Relaxed structures: Pnma LaLuO3(001) on I-42d CuAlSe2(101)

2 cells of LaLuO3(001) on 3 of CuAlSe2(101), with [1-10] along [1-3-1]; the film is strained by +3.6% and +0.8% in the plane and −1.9% along its normal. The learned potential PET-MAD placed the film on the substrate, for up to three pairs of terminations. DFT then relaxed up to 6 Å on each side of the interface, with the rest of the substrate held and the rest of the film rigid, and the same atoms of each slab alone.

The interface (30 Al, 30 Cu, 28 La, 28 Lu, 84 O and 60 Se atoms), relaxed in r2SCAN+rVV10:
260
Lattice="8.3629 6.1718 0 -8.3629 6.1718 0 0 0 57.6" pbc="T T F"
Se -1.771 1.655 6.807
Se -4.559 7.827 6.807
Se 1.016 7.827 6.807
Cu -0.116 0.36 7.592
Cu -2.904 6.532 7.592
Cu 2.671 6.532 7.592
Cu -0.342 2.908 8.144
Cu -3.129 9.079 8.144
Cu 2.446 9.079 8.144
Se -6.841 5.214 8.432
Se -1.266 5.214 8.432
Se 4.31 5.214 8.432
Al -5.476 7.189 8.885
Al 0.099 7.189 8.885
Al 5.674 7.189 8.885
Se 1.459 2.843 9.646
Se -1.329 9.015 9.646
Se 4.247 9.015 9.646
Al -2.781 4.758 10.239
Al 2.794 4.758 10.239
Al 0.006 10.93 10.239
Se -4.184 6.59 10.856
Se 1.391 6.591 10.856
Se 6.966 6.59 10.856
Cu 0 2.277 11.474
Cu -2.788 8.448 11.474
Cu 2.787 8.448 11.474
Se -1.405 4.128 12.103
Se 4.17 4.128 12.103
Se 1.382 10.3 12.103
Cu -5.575 5.986 12.725
Cu 0 5.986 12.725
Cu 5.575 5.986 12.725
Se 1.394 1.677 13.357
Se -1.394 7.849 13.357
Se 4.181 7.849 13.357
Al -2.788 3.53 13.969
Al 2.788 3.53 13.969
Al 0 9.701 13.969
Se -4.17 5.387 14.59
Se 1.405 5.387 14.59
Se 6.98 5.387 14.59
Al 0 1.073 15.212
Al -2.788 7.245 15.212
Al 2.788 7.245 15.212
Se -1.394 2.926 15.824
Se -4.181 9.098 15.824
Se 1.394 9.098 15.824
Cu -5.575 4.789 16.456
Cu 0 4.789 16.456
Cu 5.575 4.789 16.456
Se -6.981 6.646 17.078
Se -1.405 6.646 17.078
Se 4.17 6.646 17.078
Cu -2.788 2.333 17.699
Cu 2.788 2.333 17.699
Cu 0 8.504 17.699
Se -4.181 4.195 18.331
Se 1.394 4.195 18.331
Se -1.394 10.367 18.331
Al -2.788 6.048 18.943
Al 2.788 6.048 18.943
Al 0 12.22 18.943
Se -1.382 1.734 19.565
Se -4.17 7.906 19.565
Se 1.405 7.906 19.565
Al 0 3.592 20.186
Al -2.788 9.763 20.186
Al 2.788 9.763 20.186
Se -6.969 5.444 20.798
Se -1.394 5.444 20.798
Se 4.181 5.444 20.798
Cu -5.575 7.307 21.43
Cu 0 7.307 21.43
Cu 5.575 7.307 21.43
Se 1.382 2.993 22.052
Se -1.405 9.165 22.052
Se 4.17 9.165 22.052
Cu -2.788 4.851 22.673
Cu 2.788 4.851 22.673
Cu 0 11.023 22.673
Se -4.181 6.714 23.305
Se 1.394 6.714 23.305
Se 6.969 6.714 23.305
Al 0 2.394 23.917
Al -2.788 8.566 23.917
Al 2.788 8.566 23.917
Se -1.382 4.252 24.539
Se 4.193 4.252 24.539
Se 1.405 10.424 24.539
Al -5.575 6.11 25.16
Al 0 6.11 25.16
Al 5.575 6.11 25.16
Se 1.4 1.789 25.782
Se -1.406 7.95 25.799
Se 4.193 7.968 25.776
Cu -2.775 3.649 26.413
Cu 0.024 9.791 26.416
Cu 2.85 3.612 26.455
Se -4.161 5.528 27.011
Se 1.426 5.516 26.966
Se 6.944 5.466 27
Cu -0.003 1.138 27.625
Cu -2.749 7.362 27.73
Cu 2.81 7.369 27.652
Se -1.323 3.075 28.255
Se 1.423 9.21 28.288
Se -4.22 9.153 28.406
Al -5.572 4.931 28.834
Al -0.045 5.043 28.779
Al 5.554 4.875 28.859
Se 4.257 6.778 29.514
Se -7.061 6.673 29.553
Se -1.359 6.8 29.646
Al -2.568 2.334 30.145
Al 2.49 2.494 30.139
Al 0.165 8.614 30.26
Se 1.516 4.656 30.502
Se -1.265 10.575 30.601
Se -4.189 4.218 30.672
O -1.857 1.898 31.665
O 1.045 8.264 31.717
O 2.727 2.088 31.814
La -4.068 6.661 32.566
O -2.076 7.742 32.58
La 4.196 6.558 32.677
La -0.067 0.236 32.938
La -0.15 6.399 32.924
Lu 2.12 3.699 33.121
Lu 2.059 9.659 33.076
Lu -2.195 3.413 33.192
O 4.207 4.177 33.194
Lu -2.119 9.74 33.187
O 4.089 8.843 33.282
O -0.069 3.89 33.53
O -0.024 10.291 33.605
O -5.893 5.583 33.796
O 2.168 5.872 33.762
O 6.163 5.925 33.781
O -2.674 5.372 34.011
O 2.363 2.625 34.891
O 2.102 8.896 35.004
O 0.022 0.887 35.12
O -2.249 2.68 35.094
O -0.109 7.021 35.135
O -2.417 8.925 35.112
La -4.248 3.92 35.711
La 4.115 4.025 35.801
Lu -6.277 6.768 35.778
Lu -2.16 6.78 35.813
Lu 2.008 6.824 35.753
Lu 6.28 6.799 35.805
La -0.01 3.332 35.937
La -0.049 9.515 35.97
O 4.143 6.524 36.265
O -4.224 6.426 36.422
O 1.631 4.936 36.913
O -1.567 4.976 36.988
O 6.732 4.983 36.979
O 1.551 11.135 36.965
O -1.591 1.761 37.581
O 1.521 1.795 37.551
O -1.591 7.933 37.581
O 1.521 7.967 37.551
O -4.204 3.334 37.994
O 4.159 3.334 37.994
La -0.028 0.203 38.556
La -0.028 6.375 38.556
Lu -2.115 3.64 38.663
Lu 2.067 3.636 38.663
Lu -2.115 9.812 38.663
Lu 2.067 9.808 38.663
La -4.194 7.074 38.772
La 4.169 7.074 38.772
O -0.023 3.953 39.334
O -0.023 10.124 39.334
O -5.748 5.481 39.773
O -2.636 5.516 39.751
O 2.615 5.481 39.773
O 5.727 5.516 39.751
O -2.635 2.432 40.414
O 2.619 2.391 40.384
O -2.635 8.604 40.414
O 2.619 8.563 40.384
O -0.024 0.866 40.828
O -0.024 7.037 40.828
La -4.199 3.989 41.39
La 4.164 3.989 41.39
Lu -6.295 6.724 41.497
Lu -2.114 6.726 41.5
Lu 2.068 6.724 41.497
Lu 6.249 6.726 41.5
La -0.034 3.289 41.603
La -0.034 9.46 41.603
O -4.204 6.418 42.167
O 4.159 6.418 42.167
O -1.591 4.849 42.585
O 1.523 4.878 42.606
O -1.591 11.021 42.585
O 1.523 11.05 42.606
O 1.521 1.795 43.221
O 1.521 7.967 43.221
O -1.591 1.761 43.25
O -1.591 7.933 43.25
O -4.204 3.334 43.663
O 4.159 3.334 43.663
La -0.028 0.203 44.225
La -0.028 6.375 44.225
Lu -2.115 3.64 44.332
Lu 2.067 3.636 44.332
Lu -2.115 9.812 44.332
Lu 2.067 9.808 44.332
La -4.194 7.074 44.441
La 4.169 7.074 44.441
O -0.023 3.953 45.003
O -0.023 10.124 45.003
O -5.748 5.481 45.441
O -2.636 5.516 45.419
O 2.615 5.481 45.441
O 5.727 5.516 45.419
O -2.686 2.364 46.044
O 2.638 2.355 46.041
O -2.686 8.536 46.044
O 2.638 8.526 46.041
O -0.02 0.84 46.515
O -0.02 7.011 46.515
La -4.206 3.997 47.029
La 4.157 3.997 47.029
Lu -6.301 6.727 47.194
Lu -2.103 6.734 47.199
Lu 2.062 6.727 47.194
Lu 6.26 6.734 47.199
La -0.018 3.246 47.326
La -0.018 9.418 47.326
O -4.201 6.415 47.874
O 4.162 6.415 47.874
O -1.85 4.678 48.021
O 1.802 4.68 48.037
O -1.85 10.849 48.021
O 1.802 10.852 48.037
O -1.545 1.825 48.941
O 1.516 1.818 48.947
O -1.545 7.997 48.941
O 1.516 7.99 48.947
O -4.203 3.248 49.695
O 4.16 3.248 49.695
Lu -2.112 3.862 49.91
Lu 2.07 3.86 49.92
Lu -2.112 10.034 49.91
Lu 2.07 10.031 49.92
La -4.208 6.954 50.098
La 4.155 6.954 50.098
La -0.018 0.34 50.203
O -0.022 4.128 50.248
La -0.018 6.512 50.203
O -0.022 10.299 50.248
O -6.094 5.825 50.775
O -2.313 5.83 50.76
O 2.269 5.825 50.775
O 6.05 5.83 50.76

The strained slab of Pnma LaLuO3(001) alone (28 La, 28 Lu and 84 O atoms), relaxed in r2SCAN+rVV10:
140
Lattice="8.3629 6.1718 0 -8.3629 6.1718 0 0 0 32" pbc="T T F"
O 2.014 1.49 6.721
O -2.051 7.661 6.726
O 4.164 3.941 6.881
O 1.796 7.44 6.867
O 6.529 7.44 6.872
La 4.163 6.487 7.286
O 4.164 9.135 7.383
La 0.171 0.275 7.453
Lu 2.148 3.466 7.546
La -0.207 6.447 7.454
Lu -2.128 3.227 7.618
La -4.202 6.969 7.64
Lu 2.091 9.399 7.61
Lu -2.184 9.637 7.551
O 0.009 3.923 7.824
O -0.045 10.096 7.819
O -5.807 5.393 8.581
O -2.597 5.389 8.582
O 2.603 5.346 8.734
O 5.718 5.346 8.735
O 2.632 2.398 9.282
O -2.663 8.572 9.29
O 2.254 8.762 9.543
O -2.29 2.59 9.553
O 0.022 0.846 9.679
O -0.063 7.017 9.68
La -4.202 3.932 10.198
La 4.163 4.026 10.268
Lu 2.059 6.718 10.344
Lu 6.266 6.716 10.344
Lu -6.278 6.686 10.379
Lu -2.125 6.681 10.379
La -0.035 3.3 10.461
La 0.008 9.469 10.463
O -4.202 6.362 10.992
O 4.161 6.516 10.986
O -1.538 4.88 11.489
O 1.534 4.884 11.488
O -1.572 11.044 11.481
O 1.502 11.061 11.494
O -1.587 1.744 12.117
O 1.525 1.778 12.088
O -1.587 7.915 12.117
O 1.525 7.949 12.088
O -4.2 3.317 12.53
O 4.163 3.317 12.53
La -0.024 0.185 13.092
La -0.024 6.357 13.092
Lu -2.111 3.623 13.199
Lu 2.071 3.619 13.199
Lu -2.111 9.794 13.199
Lu 2.071 9.79 13.199
La -4.19 7.057 13.309
La 4.173 7.057 13.309
O -0.019 3.935 13.87
O -0.019 10.107 13.87
O -5.744 5.464 14.309
O -2.632 5.498 14.287
O 2.619 5.464 14.309
O 5.731 5.498 14.287
O 2.623 2.374 14.921
O 2.623 8.546 14.921
O -2.63 2.415 14.95
O -2.63 8.586 14.95
O -0.02 0.848 15.364
O -0.02 7.02 15.364
La -4.195 3.972 15.926
La 4.168 3.972 15.926
Lu -6.291 6.707 16.033
Lu -2.11 6.708 16.036
Lu 2.072 6.707 16.033
Lu 6.253 6.708 16.036
La -0.03 3.271 16.139
La -0.03 9.443 16.139
O -4.199 6.4 16.704
O 4.163 6.4 16.704
O -1.587 4.832 17.122
O 1.527 4.86 17.142
O -1.587 11.004 17.122
O 1.527 11.032 17.142
O -1.587 1.744 17.786
O 1.525 1.778 17.757
O -1.587 7.915 17.786
O 1.525 7.949 17.757
O -4.2 3.317 18.199
O 4.163 3.317 18.199
La -0.024 0.185 18.761
La -0.024 6.357 18.761
Lu -2.111 3.623 18.868
Lu 2.071 3.619 18.868
Lu -2.111 9.794 18.868
Lu 2.071 9.79 18.868
La -4.19 7.057 18.978
La 4.173 7.057 18.978
O -0.019 3.935 19.539
O -0.019 10.107 19.539
O -5.744 5.464 19.978
O -2.632 5.498 19.956
O 2.619 5.464 19.978
O 5.731 5.498 19.956
O -2.682 2.347 20.58
O 2.642 2.337 20.577
O -2.682 8.518 20.58
O 2.642 8.509 20.577
O -0.016 0.822 21.052
O -0.016 6.994 21.052
La -4.202 3.979 21.565
La 4.161 3.979 21.565
Lu -6.297 6.71 21.73
Lu -2.099 6.716 21.736
Lu 2.066 6.71 21.73
Lu 6.264 6.716 21.736
La -0.014 3.229 21.862
La -0.014 9.401 21.862
O -4.197 6.398 22.41
O 4.166 6.398 22.41
O -1.846 4.66 22.558
O 1.806 4.663 22.573
O -1.846 10.832 22.558
O 1.806 10.835 22.573
O -1.541 1.808 23.478
O 1.519 1.801 23.483
O -1.541 7.979 23.478
O 1.52 7.973 23.483
O -4.199 3.231 24.231
O 4.164 3.231 24.231
Lu -2.108 3.845 24.446
Lu -2.108 10.017 24.446
Lu 2.074 3.842 24.457
Lu 2.074 10.014 24.457
La -4.204 6.937 24.634
La 4.159 6.937 24.634
La -0.014 0.323 24.739
La -0.014 6.495 24.739
O -0.018 4.11 24.785
O -0.018 10.282 24.785
O -6.09 5.808 25.312
O -2.309 5.812 25.296
O 2.273 5.808 25.312
O 6.054 5.812 25.296

The interface (30 Al, 30 Cu, 28 La, 28 Lu, 84 O and 60 Se atoms), relaxed in r2SCAN+rVV10:
260
Lattice="8.3629 6.1718 0 -8.3629 6.1718 0 0 0 57.6" pbc="T T F"
Se -6.954 5.327 6.9
Se -1.379 5.327 6.9
Se 4.197 5.327 6.9
Se 1.351 2.928 7.86
Se -1.437 9.099 7.86
Se 4.138 9.099 7.86
Al -6.021 7.01 8.147
Al -0.446 7.01 8.147
Al 5.13 7.01 8.147
Al -2.78 4.652 8.647
Al 2.795 4.652 8.647
Al 0.007 10.823 8.647
Se -4.081 6.588 9.402
Se 1.495 6.588 9.402
Se 7.07 6.588 9.402
Cu 0.175 2.303 9.842
Cu -2.612 8.474 9.842
Cu 2.963 8.474 9.842
Se -1.405 4.068 10.556
Se 4.17 4.068 10.556
Se 1.383 10.24 10.556
Cu -5.617 5.962 11.131
Cu -0.042 5.962 11.131
Cu 5.533 5.962 11.131
Se 1.403 1.677 11.828
Se -1.385 7.849 11.828
Se 4.191 7.849 11.828
Al -2.788 3.53 12.424
Al 2.788 3.53 12.424
Al 0 9.701 12.424
Se -4.17 5.387 13.046
Se 1.405 5.387 13.046
Se 6.98 5.387 13.046
Al 0 1.073 13.668
Al -2.788 7.245 13.668
Al 2.788 7.245 13.668
Se -1.394 2.926 14.279
Se -4.181 9.098 14.279
Se 1.394 9.098 14.279
Cu -5.575 4.789 14.911
Cu 0 4.789 14.911
Cu 5.575 4.789 14.911
Se -6.981 6.646 15.533
Se -1.405 6.646 15.533
Se 4.17 6.646 15.533
Cu -2.788 2.333 16.155
Cu 2.788 2.333 16.155
Cu 0 8.504 16.155
Se -4.181 4.195 16.787
Se 1.394 4.195 16.787
Se -1.394 10.367 16.787
Al -2.788 6.048 17.398
Al 2.788 6.048 17.398
Al 0 12.22 17.398
Se -1.382 1.734 18.02
Se -4.17 7.906 18.02
Se 1.405 7.906 18.02
Al 0 3.592 18.642
Al -2.788 9.763 18.642
Al 2.788 9.763 18.642
Se -6.969 5.444 19.253
Se -1.394 5.444 19.253
Se 4.181 5.444 19.253
Cu -5.575 7.307 19.885
Cu 0 7.307 19.885
Cu 5.575 7.307 19.885
Se 1.382 2.993 20.507
Se -1.405 9.165 20.507
Se 4.17 9.165 20.507
Cu -2.788 4.851 21.129
Cu 2.788 4.851 21.129
Cu 0 11.023 21.129
Se -4.181 6.714 21.761
Se 1.394 6.714 21.761
Se 6.969 6.714 21.761
Al 0 2.394 22.372
Al -2.788 8.566 22.372
Al 2.788 8.566 22.372
Se -1.382 4.252 22.994
Se 4.193 4.252 22.994
Se 1.405 10.424 22.994
Al -5.575 6.11 23.616
Al 0 6.11 23.616
Al 5.575 6.11 23.616
Se 1.394 1.791 24.227
Se -1.394 7.962 24.227
Se 4.181 7.962 24.227
Cu -2.788 3.654 24.859
Cu 2.788 3.654 24.859
Cu 0 9.825 24.859
Se -4.193 5.511 25.481
Se 1.382 5.511 25.481
Se 6.958 5.511 25.481
Cu 0.042 1.151 26.145
Cu -2.727 7.313 26.171
Cu 2.859 7.313 26.171
Se -1.411 2.995 26.69
Se -4.132 9.215 26.674
Se 1.431 9.199 26.69
Al -5.533 4.856 27.337
Al -0.073 4.899 27.281
Al 5.597 4.882 27.356
Se -6.833 6.783 27.96
Se 4.128 6.643 28.132
Se -1.342 6.768 28.124
Al -2.84 2.409 28.536
Al 2.861 2.529 28.558
Al 0.172 8.615 28.646
Se 1.384 4.347 29.055
Se -3.968 4.448 29.071
Se -1.321 10.45 29.169
Cu 8.018 6.415 29.256
Cu -1.932 5.797 30.182
Cu 2.952 5.93 30.183
Cu 2.531 10.354 30.441
Se -1.656 1.786 30.481
Se 1.547 8.127 30.485
Se -4.356 8.441 30.558
Cu 0.007 3.453 30.657
Cu 5.114 4.306 30.781
O -5.937 5.285 32.024
O -2.074 5.369 31.981
O 2.699 5.363 32.038
O 6.05 5.229 32.205
O 0.288 3.69 32.575
La -8.206 6.16 32.655
La 0.306 6.137 32.796
La -4.072 6.472 32.88
La 4.431 6.726 32.908
Lu -1.853 3.421 32.993
Lu 2.42 3.384 32.958
O 0.146 10.058 33.02
Lu 2.215 9.547 33.083
Lu -1.913 9.516 33.163
O -3.966 3.065 33.395
O -3.971 8.959 33.666
O 1.81 1.342 33.876
O -1.406 1.415 33.937
O -1.282 7.534 33.956
O 1.85 7.56 33.969
O -1.47 4.395 34.793
O 1.957 4.389 34.762
O 2.101 10.469 34.944
O -1.7 10.436 35.003
O -3.953 6.042 35.116
O 4.394 6.113 35.113
La 0.246 2.905 35.653
La 0.218 9.108 35.677
Lu -6.069 6.339 35.754
Lu 2.303 6.348 35.775
Lu 6.487 6.343 35.765
Lu -1.853 6.36 35.758
La -3.978 3.623 35.895
La 4.387 3.618 35.929
O 0.214 0.441 36.363
O 0.226 6.666 36.411
O -2.374 2.022 36.876
O -5.596 8.183 36.874
O -2.417 8.158 36.914
O 2.842 8.175 36.905
O -5.512 5.126 37.499
O 2.851 5.126 37.499
O -2.4 5.16 37.528
O 5.963 5.16 37.528
O 0.213 3.587 37.941
O 0.213 9.758 37.941
La -3.963 6.718 38.503
La 4.4 6.718 38.503
Lu -1.876 3.281 38.61
Lu 2.305 3.285 38.61
Lu -1.876 9.453 38.61
Lu 2.305 9.457 38.61
La 0.203 6.018 38.719
La 0.203 12.19 38.719
O -3.968 2.968 39.281
O -3.968 9.14 39.281
O -1.355 1.405 39.698
O 1.757 1.44 39.72
O -1.355 7.577 39.698
O 1.757 7.612 39.72
O 1.753 4.53 40.331
O 1.753 10.702 40.331
O -1.356 4.489 40.361
O -1.356 10.661 40.361
O -3.967 6.055 40.775
O 4.396 6.055 40.775
La 0.208 2.932 41.337
La 0.208 9.104 41.337
Lu -6.059 6.368 41.444
Lu -1.877 6.367 41.447
Lu 2.304 6.368 41.444
Lu 6.486 6.367 41.447
La -3.957 3.632 41.55
La 4.406 3.632 41.55
O 0.212 0.503 42.115
O 0.213 6.675 42.115
O -2.4 2.072 42.532
O -2.4 8.243 42.532
O -5.514 8.215 42.553
O 2.849 8.215 42.553
O -5.512 5.126 43.168
O 2.851 5.126 43.168
O -2.4 5.16 43.197
O 5.963 5.16 43.197
O 0.213 3.587 43.61
O 0.213 9.758 43.61
La -3.963 6.718 44.172
La 4.4 6.718 44.172
Lu -1.876 3.281 44.279
Lu 2.305 3.285 44.279
Lu -1.876 9.453 44.279
Lu 2.305 9.457 44.279
La 0.203 6.018 44.388
La 0.203 12.19 44.388
O -3.968 2.968 44.95
O -3.968 9.14 44.95
O -1.355 1.405 45.367
O 1.757 1.44 45.389
O -1.355 7.577 45.367
O 1.757 7.612 45.389
O -1.305 4.557 45.991
O 1.734 4.566 45.988
O -1.305 10.729 45.991
O 1.734 10.738 45.988
O -3.971 6.081 46.462
O 4.392 6.081 46.462
La 0.215 2.924 46.976
La 0.215 9.096 46.976
Lu -6.053 6.365 47.141
Lu -1.888 6.359 47.146
Lu 2.31 6.365 47.141
Lu 6.475 6.359 47.146
La -3.973 3.675 47.273
La 4.39 3.675 47.273
O 0.21 0.505 47.821
O 0.21 6.677 47.821
O -2.141 2.243 47.968
O 2.57 2.241 47.984
O -2.141 8.415 47.968
O 2.57 8.412 47.984
O -5.506 5.103 48.894
O -2.446 5.096 48.889
O 2.856 5.103 48.894
O 5.917 5.096 48.889
O 0.212 3.673 49.642
O 0.212 9.845 49.642
Lu -1.879 3.059 49.857
Lu 2.302 3.061 49.867
Lu -1.879 9.23 49.857
Lu 2.302 9.233 49.867
La -8.146 6.138 50.045
La 0.217 6.138 50.045
La -3.973 6.581 50.15
La 4.39 6.581 50.15
O -3.969 8.965 50.196
O 4.394 8.965 50.196
O -6.26 7.267 50.723
O -1.678 7.263 50.707
O 2.103 7.267 50.723
O 6.685 7.263 50.707
